Relaxed surfaces of Hf3PSe3 (I4132)

Miller indices refer to the conventional cell with roughly a = 10.6 Å. A slab's termination, or an adsorbate's site, needn't be the most stable one. Unless it was free, the lattice is the bulk crystal's, which may come from another functional.

A (100) slab with NH3 added as an adsorbate (H3Hf24NP8Se24), relaxed in RPBE with the first 28 atoms held:
60
Lattice="10.7321 0 0 0 10.7321 0 0 0 23.3078" pbc="T T F"
Se 1.378 6.858 5.823
Se 9.354 9.24 5.823
Se 6.708 1.358 6.214
Se 4.024 4.008 6.214
P 6.632 6.72 6.217
P 4.1 9.379 6.217
Se 1.39 1.268 6.281
Se 9.342 4.098 6.281
Hf 9.161 6.748 6.6
Hf 4.064 6.84 6.573
Hf 1.571 9.35 6.6
Hf 6.668 9.258 6.573
Hf 4.036 1.166 6.699
Hf 6.696 4.2 6.699
Hf 6.7 6.602 8.906
Hf 4.032 9.496 8.906
Se 9.388 1.313 9.013
Hf 6.603 1.515 9.04
Hf 4.129 3.851 9.04
Se 1.344 4.053 9.013
Hf 1.491 1.345 9.092
Hf 9.242 4.021 9.092
Se 3.961 6.703 9.149
Se 9.466 6.788 9.132
Se 1.266 9.31 9.132
Se 6.772 9.395 9.149
P 4.05 1.311 9.177
P 6.683 4.055 9.177
P 1.312 1.306 11.626
P 9.415 4.049 11.623
Se 1.406 6.7 11.64
Se 9.331 9.388 11.649
Hf 3.869 1.331 11.719
Hf 6.859 4.016 11.711
Se 6.63 6.789 11.669
Se 4.089 9.321 11.735
Se 6.71 1.309 11.792
Hf 9.492 1.514 11.766
Hf 1.232 3.85 11.762
Se 4.021 4.051 11.783
Hf 9.399 6.591 11.888
Hf 1.342 9.492 11.918
Hf 1.318 1.163 14.098
Hf 9.409 4.175 14.097
Hf 6.937 6.73 14.193
Hf 1.313 6.832 14.211
Hf 9.438 9.235 14.222
Hf 3.753 9.366 14.373
Se 3.965 1.335 14.486
Se 6.768 4.088 14.531
Se 9.381 1.35 14.596
Se 1.34 4 14.595
P 9.474 6.695 14.574
P 1.241 9.371 14.607
Se 4.014 6.771 14.831
Se 6.814 9.216 15.035
N 3.935 9.579 16.774
H 4.924 9.451 17.017
H 3.647 10.492 17.132
H 3.401 8.855 17.262
